Relaxed structures from a DFT study of an O vacancy in a stack of amorphous ZrO2 between TiN(001) electrodes with 5.2 more O per nm²

They can include metastable forms and reference structures, such as a clean host or a free molecule. Learned potentials proposed many of the starting structures, and made any amorphous part.

A periodic cell (N65O115Ti65Zr52), relaxed in r2SCAN:
297
Lattice="10.79 0 0 0 10.79 0 -0.3467 -0.4592 28.3002" pbc="T T T"
Ti 5.824 1.692 -0.001
Ti 3.309 3.347 0.037
Ti 5.019 5.857 0.034
Ti 6.675 8.276 0.028
N 10.391 0.405 0.098
N 7.9 2.061 0.111
N 1.27 2.915 0.115
N 9.595 4.527 0.119
N 2.911 5.457 0.095
N 7.087 6.232 0.131
N 0.424 7.127 0.079
Ti 2.48 7.506 0.068
N 8.747 8.707 0.131
N 6.233 10.38 0.092
N 3.714 1.26 0.176
N 5.425 3.742 0.156
N 4.569 7.889 0.227
Ti 4.155 9.94 0.173
N 2.112 9.529 0.25
N 8.331 0.005 2.139
N 9.988 2.484 2.13
N 0.848 4.996 2.135
N 9.161 6.643 2.126
Ti 10.419 0.398 2.177
N 1.672 0.838 2.197
Ti 3.709 1.272 2.221
N 5.829 1.666 2.154
Ti 7.93 2.084 2.196
Ti 1.249 2.882 2.204
N 3.333 3.339 2.156
Ti 5.439 3.745 2.225
N 7.502 4.151 2.167
Ti 9.58 4.566 2.178
Ti 2.899 5.399 2.221
N 5.003 5.816 2.177
Ti 7.11 6.226 2.222
Ti 0.407 7.093 2.187
N 2.498 7.479 2.174
Ti 4.589 7.876 2.249
N 6.673 8.307 2.169
Ti 8.775 8.727 2.182
N 0.021 9.143 2.199
N 4.169 9.971 2.225
Ti 6.268 10.389 2.225
Ti 2.05 9.579 2.257
Ti 8.327 0.006 4.299
N 10.402 0.423 4.3
N 3.757 1.255 4.337
Ti 5.839 1.669 4.293
N 7.912 2.082 4.297
Ti 9.985 2.494 4.284
N 1.268 2.916 4.321
Ti 3.341 3.336 4.306
N 5.421 3.745 4.316
Ti 7.502 4.153 4.321
N 9.572 4.574 4.298
Ti 0.852 4.997 4.311
N 2.925 5.406 4.322
Ti 5.003 5.823 4.305
N 7.085 6.232 4.324
Ti 9.162 6.646 4.278
N 0.434 7.067 4.317
Ti 2.499 7.482 4.327
N 4.594 7.895 4.346
Ti 6.677 8.31 4.28
N 8.741 8.719 4.304
Ti 4.181 9.969 4.293
N 6.254 10.383 4.318
Ti 1.679 0.834 4.372
Ti 0.019 9.14 4.365
N 2.099 9.557 4.361
N 8.322 0.012 6.429
Ti 10.405 0.444 6.415
N 5.842 1.677 6.445
Ti 7.917 2.082 6.387
N 9.989 2.501 6.434
Ti 1.266 2.923 6.42
Ti 5.412 3.745 6.4
Ti 9.58 4.578 6.427
Ti 2.926 5.426 6.421
Ti 7.106 6.237 6.426
N 9.147 6.651 6.438
Ti 0.386 7.045 6.439
Ti 8.702 8.703 6.416
Ti 6.217 10.376 6.425
N 1.695 0.843 6.488
Ti 3.779 1.236 6.455
N 3.341 3.335 6.474
N 7.497 4.152 6.452
N 0.857 4.992 6.469
N 5.011 5.818 6.458
N 2.512 7.483 6.484
Ti 4.64 7.909 6.453
N 6.672 8.305 6.458
N 0.027 9.138 6.472
Ti 2.159 9.56 6.456
N 4.185 9.966 6.458
N 10.374 0.448 8.439
N 9.578 4.553 8.44
N 4.605 7.867 8.445
N 8.739 8.761 8.448
N 6.249 10.426 8.44
N 3.803 1.267 8.494
N 7.928 2.078 8.479
N 5.409 3.756 8.482
N 2.945 5.424 8.507
N 7.094 6.176 8.499
N 0.386 7.055 8.53
Ti 8.318 0.055 8.642
Ti 1.688 0.84 8.64
N 1.257 2.915 8.592
Ti 7.528 4.103 8.626
Ti -0.042 9.129 8.594
N 2.155 9.572 8.634
Ti 3.383 3.355 8.703
Ti 0.826 5.027 8.728
Ti 5.006 5.797 8.748
Ti 2.55 7.475 8.68
Ti 5.801 1.725 8.767
Ti 9.98 2.493 8.802
Ti 9.055 6.677 9.022
Ti 6.72 8.292 9.021
Ti 4.405 9.91 9.076
O 7.791 7.62 10.437
O 5.635 8.997 10.414
O 8.134 0.092 10.477
O 1.497 0.845 10.495
O 7.606 3.898 10.504
O 2.656 7.667 10.547
O -0.002 9.262 10.454
O 5.903 1.909 10.601
O 9.989 2.521 10.646
O 3.289 3.263 10.578
O 0.935 4.867 10.573
O 5.162 5.914 10.596
O 9.303 5.873 10.676
O 3.852 10.499 10.832
Zr 1.989 9.628 11.104
Zr 1.337 2.865 11.277
Zr 7.284 5.68 11.529
Zr 7.931 1.983 11.578
Zr 9.165 9.47 11.841
Zr 3.848 6.696 12.099
Zr 4.628 2.777 12.239
Zr 10.592 5.716 12.244
Zr 5.42 9.943 12.269
O 9.285 0.566 12.522
O 10.113 7.709 12.476
O 7.303 9.081 12.467
O 6.194 4.08 12.623
O 2.568 1.966 12.691
O 3.794 8.643 12.707
O 6.168 1.024 12.873
O 3.685 4.704 12.927
O 1.783 6.683 12.86
O 1.079 9.918 12.867
O 0.853 4.046 12.981
O 6.12 6.681 12.973
O 8.676 5.283 13.079
O 8.385 2.596 13.511
O 3.998 0.018 13.903
O 9.238 9.315 14.143
Zr 2.04 0.63 14.152
Zr 0.389 8.232 14.173
O 4.69 2.789 14.27
Zr 2.081 5.214 14.338
O 3.951 6.638 14.272
Zr 7.379 8.091 14.343
Zr 5.394 5.031 14.409
O 5.803 9.242 14.359
Zr 9.123 0.868 14.527
O 0.111 6.112 14.486
O 0.273 1.488 14.611
Zr 8.429 4.18 14.911
Zr 3.857 8.73 14.914
Zr 5.43 1.054 15.061
O 1.956 9.404 15.145
O 7.151 6.191 15.267
O 7.364 0.758 15.727
O 6.669 3.763 15.712
O 2.434 1.486 15.967
O 9.272 2.588 16.003
O 1.052 4.167 16.044
O 2.13 6.605 15.967
O -0.184 8.038 16.096
O 4.355 4.897 16.256
O 9.818 0.066 16.417
O 4.557 10.291 16.39
O 9.199 5.329 16.473
O 7.34 8.45 16.462
Zr 0.551 2.276 16.62
O 4.622 7.727 16.574
O 4.899 1.981 16.808
Zr 0.265 6.051 16.77
Zr 7.932 6.686 17.351
Zr 3.446 6.316 17.522
Zr 8.429 1.033 17.607
Zr 5.56 3.686 17.628
Zr 0.038 9.441 17.574
O 1.15 0.425 17.83
Zr 5.627 9.093 17.752
Zr 3.327 1.064 17.886
O 9.812 7.436 18.267
O 10.006 2.183 18.438
O 6.878 5.25 18.351
O 1.534 6.028 18.439
O 2.015 2.679 18.479
O 7.018 -0.192 18.575
O 7.274 2.58 18.555
O 1.647 8.769 18.644
O 4.163 4.83 18.753
O 4.417 10.32 18.918
O 7.033 7.853 18.967
O 9.599 10.356 18.961
O 9.801 5.038 19.083
O 4.374 7.635 19.062
O 4.598 2.279 19.225
Zr 0.488 1.158 19.736
Zr 8.349 3.941 19.754
Zr 0.095 6.641 19.93
O 2.48 0.487 19.951
Zr 3.005 3.692 20.043
Zr 3.054 9.084 20.008
Zr 5.978 0.906 20.23
Zr 8.114 9.267 20.212
Zr 5.85 6.727 20.471
O 9.908 8.347 20.846
O 6.038 9.64 20.811
O 7.349 5.226 21.022
O 1.675 7.65 21.036
O 8.024 0.317 21.091
O 1.298 2.569 21.106
O 1.805 5.076 21.114
O 9.462 2.988 21.235
O 6.744 2.529 21.331
O 4.606 5.237 21.353
O 0.397 0.051 21.469
O 10.091 5.705 21.609
O 7.325 7.708 21.566
O 3.75 2.89 21.69
O 4.411 7.729 21.672
O 4.763 0.657 21.875
Zr 2.691 1.088 22.009
O 2.87 9.758 21.97
Zr 0.594 8.95 22.329
Zr 0.302 4.089 22.382
Zr 2.907 6.316 22.378
Zr 8.6 1.65 22.541
Zr 5.613 3.721 22.564
Zr 8.307 6.311 22.694
Zr 5.032 9.531 22.654
O 6.612 5.303 23.527
O 9.944 7.849 23.53
O 1.948 7.75 23.591
O 10.274 2.572 23.674
O 2.036 1.841 23.795
O 7.617 2.796 23.821
O 1.474 5.129 23.786
O 9.357 0.094 23.856
O 6.645 9.934 23.949
O 9.569 5.075 23.968
O 3.965 5.676 24.014
O 1.102 10.107 23.997
O 4.758 2.894 24.116
O 3.938 -0.208 24.346
O 7.555 7.426 24.292
O 4.665 8.234 24.395
Zr 8.567 9.162 24.68
Zr 0.343 1.045 24.805
Zr 5.685 6.556 24.925
Zr 2.413 9.016 25.117
Zr 3.695 1.708 25.217
Zr 8.783 3.614 25.277
Zr -0.227 6.44 25.285
Zr 2.709 5.12 25.612
Zr 5.628 9.837 25.785
O 9.848 8.178 26.09
O 1.867 1.056 26.197
O 1.935 7.066 26.185
O 9.775 2.061 26.25
O 0.64 4.737 26.292
O 8.969 5.706 26.331
O 7.771 10.13 26.337
O 5.287 1.017 26.397
O 3.093 3.297 26.393
O 7.149 3.708 26.392
O 4.599 5.607 26.435
O 6.198 7.911 26.468
O 0.764 9.817 26.5
O 3.754 9.409 26.601
Ti -0.272 8.766 27.85
Ti 1.38 0.3 27.901
Ti 9.671 2.028 28.224
Ti 7.11 3.677 28.169
Ti 0.509 4.519 28.188
Ti 8.812 6.181 28.189
Ti 7.96 10.321 28.208

A periodic cell (N65O115Ti65Zr52), relaxed in HSE06:
297
Lattice="10.79 0 0 0 10.79 0 -0.3467 -0.4592 28.3002" pbc="T T T"
Ti 5.825 1.671 0.019
Ti 3.313 3.397 0.049
Ti 6.689 8.299 0.044
N 10.396 0.413 0.124
N 7.898 2.075 0.125
N 1.272 2.919 0.14
N 2.915 5.459 0.119
Ti 4.991 5.893 0.057
N 0.417 7.144 0.106
Ti 2.454 7.485 0.131
N 6.22 10.382 0.112
N 3.7 1.263 0.205
N 5.423 3.747 0.181
N 9.595 4.532 0.154
N 7.078 6.244 0.164
N 8.739 8.701 0.155
Ti 4.156 9.9 0.191
N 4.567 7.894 0.255
N 2.11 9.533 0.282
N 9.988 2.487 2.136
N 0.849 5.003 2.146
N 9.16 6.653 2.123
N 8.321 0.011 2.151
Ti 10.451 0.373 2.189
N 1.663 0.843 2.189
Ti 3.673 1.268 2.226
N 5.826 1.675 2.158
Ti 7.95 2.122 2.221
Ti 1.236 2.851 2.222
N 3.328 3.345 2.161
Ti 5.45 3.745 2.241
N 7.502 4.151 2.164
Ti 9.563 4.606 2.192
N 5 5.82 2.187
Ti 7.136 6.211 2.232
Ti 0.37 7.127 2.224
N 2.494 7.482 2.187
N 6.67 8.317 2.176
Ti 8.745 8.7 2.204
N 0.014 9.15 2.207
N 4.167 9.977 2.227
Ti 2.887 5.391 2.265
Ti 4.625 7.892 2.28
Ti 2.072 9.621 2.277
Ti 6.232 10.41 2.252
Ti 8.325 0.03 4.306
N 10.399 0.434 4.29
N 3.761 1.262 4.332
Ti 5.866 1.641 4.285
N 7.902 2.087 4.296
Ti 9.953 2.487 4.286
N 1.267 2.928 4.312
Ti 3.358 3.389 4.303
N 5.42 3.753 4.314
Ti 7.475 4.13 4.318
N 9.57 4.571 4.297
Ti 0.894 5.006 4.313
N 2.927 5.411 4.334
Ti 4.953 5.856 4.306
N 7.078 6.242 4.322
Ti 9.182 6.652 4.267
N 0.43 7.071 4.327
Ti 2.49 7.442 4.32
Ti 6.683 8.35 4.282
N 8.744 8.728 4.314
Ti 4.191 9.943 4.29
N 6.252 10.381 4.328
Ti 1.663 0.856 4.384
N 4.589 7.904 4.358
Ti 0.002 9.15 4.362
N 2.091 9.556 4.369
N 8.32 0.021 6.415
Ti 10.432 0.422 6.392
Ti 3.754 1.24 6.449
N 5.845 1.689 6.434
Ti 7.936 2.12 6.36
N 9.987 2.5 6.422
Ti 1.258 2.889 6.392
Ti 5.421 3.739 6.377
N 7.497 4.151 6.45
Ti 9.565 4.617 6.42
Ti 2.919 5.42 6.392
Ti 7.124 6.214 6.411
N 9.144 6.656 6.442
Ti 0.357 7.07 6.428
Ti 4.661 7.917 6.443
Ti 8.671 8.664 6.401
Ti 2.183 9.604 6.446
Ti 6.177 10.411 6.411
N 1.69 0.846 6.491
N 3.337 3.35 6.467
N 0.855 4.995 6.458
N 5.006 5.821 6.454
N 2.51 7.485 6.476
N 6.667 8.312 6.458
N 0.017 9.143 6.463
N 4.189 9.97 6.462
N 10.377 0.451 8.413
N 9.571 4.554 8.413
N 4.611 7.881 8.43
N 8.732 8.754 8.423
N 6.24 10.439 8.418
N 3.8 1.29 8.464
N 7.921 2.087 8.457
N 5.413 3.757 8.462
N 2.936 5.433 8.495
N 7.105 6.173 8.47
N 0.381 7.057 8.502
Ti 8.319 0.07 8.613
Ti 1.67 0.87 8.602
N 1.254 2.917 8.567
Ti 7.52 4.086 8.624
Ti -0.062 9.15 8.563
N 2.134 9.581 8.604
Ti 3.396 3.382 8.686
Ti 0.843 5.014 8.697
Ti 4.989 5.806 8.735
Ti 2.541 7.453 8.672
Ti 5.803 1.735 8.755
Ti 9.962 2.48 8.784
Ti 9.044 6.669 9.012
Ti 6.738 8.288 8.981
Ti 4.438 9.884 9.059
O 7.798 7.595 10.392
O 5.684 9.018 10.376
O -0.025 9.289 10.412
O 8.156 0.094 10.454
O 1.513 0.86 10.456
O 7.608 3.893 10.484
O 0.921 4.853 10.534
O 2.665 7.688 10.521
O 5.906 1.909 10.582
O 9.995 2.496 10.617
O 3.29 3.272 10.559
O 5.162 5.925 10.577
O 9.304 5.869 10.66
O 3.858 10.448 10.799
Zr 1.963 9.656 11.02
Zr 1.349 2.868 11.242
Zr 7.302 5.657 11.528
Zr 7.933 1.949 11.581
Zr 9.157 9.45 11.821
Zr 3.859 6.687 12.091
Zr 4.636 2.784 12.228
Zr 10.606 5.72 12.211
Zr 5.454 9.924 12.242
O 10.186 7.717 12.411
O 7.32 9.03 12.449
O 9.234 0.522 12.549
O 6.21 4.069 12.605
O 2.571 1.959 12.668
O 3.907 8.601 12.704
O 6.202 1.004 12.845
O 1.829 6.649 12.814
O 1.12 9.917 12.816
O 0.867 4.053 12.94
O 3.715 4.691 12.927
O 6.166 6.642 12.982
O 8.711 5.277 13.067
O 8.418 2.589 13.504
O 4.041 0.006 13.881
Zr 2.083 0.607 14.122
Zr 0.415 8.251 14.13
O 9.259 9.234 14.13
O 4.721 2.768 14.243
Zr 2.089 5.207 14.296
O 3.977 6.619 14.264
Zr 7.396 8.053 14.341
Zr 5.422 5.021 14.401
O 5.86 9.242 14.354
Zr 9.127 0.871 14.545
O 0.159 6.149 14.451
O 0.294 1.391 14.636
Zr 8.449 4.166 14.907
Zr 3.926 8.721 14.889
Zr 5.457 1.045 15.049
O 2.033 9.365 15.046
O 7.173 6.162 15.261
O 7.376 0.772 15.734
O 6.702 3.743 15.693
O 2.455 1.453 15.95
O 9.306 2.572 15.982
O 1.043 4.141 15.999
O 2.18 6.504 15.97
O -0.045 8.057 16.089
O 4.446 4.909 16.276
O 9.765 0.017 16.433
O 4.614 10.285 16.373
O 9.232 5.343 16.451
O 7.337 8.384 16.477
Zr 0.583 2.259 16.599
O 4.587 7.736 16.604
Zr 0.297 6.066 16.726
O 4.904 1.978 16.784
Zr 7.944 6.646 17.376
Zr 3.465 6.276 17.527
Zr 8.44 1.033 17.628
Zr 5.57 3.66 17.622
Zr 0.007 9.426 17.592
O 1.166 0.366 17.798
Zr 5.635 9.07 17.761
Zr 3.352 1.033 17.862
O 9.808 7.44 18.226
O 6.875 5.22 18.346
O 10.057 2.143 18.402
O 1.506 6.023 18.422
O 2.02 2.626 18.453
O 7.012 -0.19 18.607
O 7.295 2.583 18.58
O 4.13 4.762 18.739
O 1.555 8.755 18.748
O 4.38 10.254 18.889
O 7.021 7.85 18.997
O 9.588 10.374 18.983
O 9.696 5.097 19.146
O 4.349 7.598 19.097
O 4.605 2.226 19.207
Zr 0.512 1.106 19.697
Zr 8.27 3.986 19.809
O 2.49 0.47 19.934
Zr 0.069 6.672 19.92
Zr 2.957 3.663 20.025
Zr 3.026 9.07 20.022
Zr 8.093 9.294 20.244
Zr 5.968 0.914 20.27
Zr 5.825 6.791 20.532
O 9.905 8.363 20.836
O 6.025 9.651 20.842
O 8.006 0.341 21.13
O 1.264 2.547 21.072
O 1.788 5.046 21.119
O 7.291 5.269 21.057
O 1.66 7.625 21.078
O 9.408 3.056 21.288
O 6.703 2.555 21.364
O 4.574 5.275 21.38
O 0.435 0.039 21.47
O 10.087 5.747 21.639
O 7.342 7.737 21.597
O 3.725 2.888 21.653
O 4.4 7.752 21.72
O 4.733 0.655 21.884
Zr 2.661 1.086 21.985
O 2.856 9.765 21.976
Zr 0.272 4.111 22.369
Zr 2.87 6.304 22.398
Zr 0.59 8.946 22.35
Zr 8.597 1.68 22.577
Zr 5.558 3.764 22.564
Zr 8.294 6.332 22.734
Zr 5.003 9.55 22.689
O 6.584 5.319 23.549
O 1.941 7.76 23.607
O 9.915 7.878 23.551
O 10.29 2.576 23.682
O 2.039 1.79 23.792
O 1.479 5.123 23.779
O 9.342 0.113 23.89
O 7.643 2.792 23.874
O 9.56 5.095 24.004
O 3.946 5.699 24.041
O 6.624 9.923 23.985
O 1.075 10.084 24.037
O 4.721 2.898 24.096
O 7.546 7.427 24.329
O 3.942 -0.212 24.385
O 4.653 8.244 24.427
Zr 8.547 9.175 24.707
Zr 0.343 1.043 24.811
Zr 5.663 6.572 24.948
Zr 2.4 9.003 25.145
Zr 3.68 1.712 25.219
Zr 8.794 3.622 25.305
Zr -0.242 6.456 25.33
Zr 2.697 5.134 25.623
Zr 5.604 9.839 25.811
O 9.852 8.201 26.114
O 1.856 1.071 26.211
O 1.917 7.071 26.19
O 9.788 2.079 26.276
O 0.65 4.766 26.322
O 5.252 1.016 26.424
O 3.092 3.306 26.402
O 7.176 3.717 26.432
O 8.986 5.721 26.378
O 7.75 10.127 26.366
O 4.574 5.625 26.459
O 6.174 7.918 26.497
O 0.769 9.832 26.549
O 3.735 9.406 26.628
Ti 1.39 0.318 27.916
Ti -0.276 8.79 27.879
Ti 7.942 -0.448 28.23
Ti 9.66 2.04 28.241
Ti 7.092 3.665 28.194
Ti 0.531 4.522 28.219
Ti 8.838 6.19 28.227

A periodic cell (N65O115Ti65Zr52), relaxed in HSE06:
297
Lattice="10.79 0 0 0 10.79 0 -0.3467 -0.4592 28.3002" pbc="T T T"
Ti 5.861 1.67 0.015
Ti 3.347 3.382 0.043
Ti 6.733 8.287 0.042
N 10.433 0.41 0.119
N 7.938 2.069 0.125
N 1.302 2.916 0.143
N 9.63 4.537 0.147
N 2.946 5.45 0.117
Ti 5.027 5.883 0.062
N 0.448 7.133 0.105
Ti 2.492 7.482 0.116
N 6.261 10.375 0.112
N 3.735 1.263 0.21
N 5.456 3.739 0.181
N 7.118 6.234 0.159
N 8.775 8.693 0.153
Ti 4.192 9.89 0.203
N 4.604 7.888 0.254
N 2.15 9.523 0.286
N 8.358 0.006 2.148
N 10.022 2.483 2.136
N 0.882 4.997 2.147
N 9.195 6.645 2.117
Ti 10.484 0.369 2.187
N 1.697 0.836 2.187
Ti 3.711 1.263 2.225
N 5.863 1.669 2.157
Ti 7.984 2.118 2.22
Ti 1.274 2.847 2.219
N 3.361 3.34 2.16
Ti 5.476 3.734 2.239
N 7.537 4.145 2.164
Ti 9.606 4.606 2.192
N 5.035 5.812 2.187
Ti 7.181 6.205 2.231
Ti 0.399 7.115 2.22
N 2.529 7.474 2.186
N 6.707 8.309 2.172
Ti 8.783 8.688 2.198
N 0.049 9.143 2.201
N 4.205 9.97 2.23
Ti 6.272 10.405 2.249
Ti 2.913 5.386 2.263
Ti 4.661 7.885 2.278
Ti 2.108 9.612 2.276
Ti 8.368 0.025 4.305
N 10.437 0.427 4.284
N 3.796 1.255 4.332
Ti 5.906 1.635 4.284
N 7.936 2.08 4.29
Ti 9.985 2.476 4.296
N 1.302 2.92 4.311
Ti 3.394 3.38 4.306
N 5.456 3.745 4.312
Ti 7.51 4.123 4.318
N 9.604 4.565 4.294
Ti 0.929 4.996 4.308
N 2.962 5.402 4.326
Ti 4.989 5.85 4.303
N 7.112 6.236 4.321
Ti 9.211 6.649 4.269
N 0.466 7.064 4.32
Ti 2.532 7.434 4.319
Ti 6.711 8.342 4.277
N 8.778 8.722 4.308
Ti 4.22 9.935 4.287
N 6.287 10.375 4.323
Ti 1.693 0.849 4.375
N 4.624 7.898 4.354
Ti 0.042 9.148 4.355
N 2.125 9.55 4.364
N 8.356 0.014 6.411
Ti 10.476 0.402 6.378
N 5.881 1.678 6.433
Ti 7.961 2.115 6.352
N 10.025 2.49 6.435
Ti 1.308 2.878 6.39
Ti 5.447 3.723 6.376
N 7.53 4.149 6.445
Ti 9.606 4.621 6.414
Ti 2.943 5.411 6.385
N 5.04 5.815 6.449
Ti 7.161 6.216 6.406
N 9.176 6.653 6.448
Ti 0.388 7.069 6.421
Ti 4.697 7.918 6.438
N 6.7 8.307 6.446
Ti 8.705 8.657 6.393
Ti 2.217 9.598 6.435
Ti 6.209 10.4 6.409
N 1.728 0.836 6.491
Ti 3.792 1.226 6.453
N 3.372 3.337 6.469
N 0.891 4.987 6.452
N 2.546 7.48 6.469
N 0.056 9.135 6.457
N 4.221 9.962 6.456
N 10.419 0.435 8.408
N 9.606 4.541 8.394
N 4.643 7.884 8.424
N 8.765 8.752 8.412
N 6.271 10.417 8.424
N 3.844 1.267 8.471
N 7.957 2.083 8.46
N 5.447 3.743 8.452
N 2.962 5.42 8.483
N 7.143 6.19 8.49
N 0.418 7.053 8.487
Ti 8.37 0.049 8.571
Ti 1.69 0.838 8.637
N 1.291 2.905 8.566
Ti 7.556 4.091 8.604
Ti 2.573 7.451 8.647
Ti -0.01 9.147 8.576
N 2.167 9.573 8.605
Ti 9.998 2.471 8.688
Ti 3.43 3.365 8.676
Ti 0.876 5.011 8.687
Ti 5.013 5.802 8.694
Ti 5.856 1.721 8.762
Ti 9.064 6.708 8.973
Ti 6.735 8.326 9.015
Ti 4.432 9.899 9.072
O 8.229 0.08 10.418
O 7.821 7.695 10.434
O 5.644 9.031 10.407
O -0.001 9.244 10.425
O 1.505 0.834 10.471
O 7.627 3.928 10.462
O 0.926 4.845 10.516
O 5.159 5.886 10.524
O 2.688 7.666 10.498
O 6.013 1.895 10.579
O 9.991 2.485 10.596
O 3.323 3.232 10.553
O 9.309 5.917 10.608
O 3.83 10.466 10.821
Zr 1.979 9.589 11.097
Zr 1.368 2.858 11.229
Zr 8.106 1.972 11.442
Zr 7.264 5.69 11.469
Zr 9.11 9.426 11.796
Zr 3.891 6.695 12.05
Zr 4.676 2.788 12.207
Zr 10.584 5.738 12.171
Zr 5.334 9.916 12.303
O 10.103 7.722 12.464
O 7.258 9.152 12.514
O 9.207 0.496 12.556
O 6.177 4.117 12.602
O 2.537 1.954 12.678
O 3.717 8.632 12.692
O 1.782 6.633 12.765
O 6.016 6.769 12.781
O 5.925 1.026 12.911
O 0.821 4.055 12.911
O 3.671 4.731 12.858
O 1.057 9.885 12.853
O 8.676 5.287 12.983
O 8.351 2.586 13.449
O 3.92 -0.058 13.959
Zr 1.987 0.601 14.098
O 4.617 2.882 14.249
Zr 2.058 5.241 14.205
O 9.186 9.224 14.211
O 3.923 6.638 14.266
Zr 7.298 7.99 14.282
Zr 0.236 8.259 14.251
Zr 5.322 5.01 14.399
O 0.101 6.149 14.442
O 5.719 9.111 14.423
Zr 9.006 0.896 14.537
O 0.197 1.374 14.619
Zr 8.328 4.212 14.845
O 7.037 6.049 14.946
Zr 3.756 8.688 14.926
Zr 5.33 1.144 15.041
O 1.856 9.333 15.142
O 7.242 0.746 15.745
O 6.638 3.712 15.719
O 2.394 1.432 15.926
O 9.201 2.583 15.966
O 0.978 4.077 15.951
O 2.122 6.438 15.961
O 4.491 5.013 16.33
O 10.583 7.923 16.29
O 9.7 0.09 16.445
O 9.059 5.451 16.377
O 7.336 8.259 16.415
O 4.518 10.432 16.368
Zr 0.553 2.188 16.56
Zr 0.248 5.867 16.653
O 4.41 7.87 16.746
O 4.78 2.086 16.791
Zr 5.783 9.277 17.483
Zr 8.448 1.198 17.648
Zr 5.539 3.693 17.635
Zr 3.38 6.271 17.58
Zr 7.981 6.716 17.646
Zr -0.122 9.493 17.617
O 1.158 0.332 17.791
Zr 3.354 0.987 17.893
O 10.114 2.293 18.356
O 1.302 6.088 18.401
O 2.033 2.573 18.503
O 6.75 5.355 18.538
O 7.015 -0.111 18.576
O 7.355 2.761 18.571
O 9.333 8.029 18.611
O 4.031 4.671 18.71
O 4.35 10.054 18.843
O 9.427 5.537 18.918
O 6.684 7.952 18.914
O 1.262 8.716 18.923
O 9.615 -0.158 19.027
O 4.664 2.118 19.246
O 3.982 7.313 19.316
Zr 0.539 1.154 19.678
Zr 8.317 4.107 19.807
O 2.504 0.437 19.916
Zr -0.009 6.958 19.9
Zr 2.947 9.009 19.988
Zr 3.001 3.601 20.123
Zr 8.117 9.254 20.164
Zr 5.975 0.845 20.371
Zr 5.748 6.685 20.445
O 6.117 9.625 20.946
O 9.932 8.542 21.011
O 8.063 0.301 21.125
O 1.287 2.559 21.09
O 1.604 7.573 21.15
O 9.429 3.066 21.205
O 1.862 4.99 21.212
O 7.226 5.093 21.156
O 7.469 7.563 21.33
O 6.723 2.432 21.445
O 4.559 5.158 21.358
O 0.54 0.123 21.534
O 10.049 5.726 21.472
O 3.767 2.783 21.713
O 4.533 7.642 21.837
O 4.69 0.565 21.908
O 2.857 9.673 21.941
Zr 2.62 1.011 22.013
Zr 0.284 4.151 22.346
Zr 2.894 6.3 22.423
Zr 0.633 8.989 22.414
Zr 8.632 1.661 22.523
Zr 5.609 3.727 22.576
Zr 8.267 6.302 22.712
Zr 5.023 9.499 22.716
O 10.316 2.582 23.642
O 6.609 5.291 23.607
O 9.965 7.828 23.6
O 1.975 7.775 23.656
O 2.072 1.824 23.815
O 1.443 5.188 23.813
O 9.387 0.089 23.882
O 7.684 2.776 23.85
O 9.577 5.09 23.929
O 6.636 9.938 24.008
O 4.783 2.9 24.139
O 3.954 5.681 24.06
O 1.148 10.128 24.059
O 7.508 7.485 24.198
O 3.94 -0.222 24.396
O 4.655 8.246 24.483
Zr 8.577 9.173 24.7
Zr 0.37 1.076 24.806
Zr 5.674 6.567 24.951
Zr 3.711 1.71 25.214
Zr 2.442 9.015 25.18
Zr 8.812 3.621 25.265
Zr -0.195 6.462 25.269
Zr 2.718 5.131 25.65
Zr 5.644 9.835 25.828
O 9.873 8.187 26.115
O 1.871 1.065 26.224
O 1.962 7.061 26.229
O 9.816 2.091 26.261
O 0.678 4.753 26.322
O 9.019 5.717 26.327
O 5.288 1.012 26.43
O 3.12 3.293 26.413
O 7.219 3.7 26.429
O 7.796 10.124 26.368
O 4.605 5.617 26.468
O 6.247 7.901 26.488
O 0.807 9.801 26.557
O 3.781 9.416 26.651
Ti 1.415 0.301 27.917
Ti -0.248 8.767 27.878
Ti 7.986 -0.449 28.227
Ti 9.693 2.038 28.226
Ti 7.131 3.661 28.189
Ti 0.56 4.52 28.205
Ti 8.876 6.173 28.185
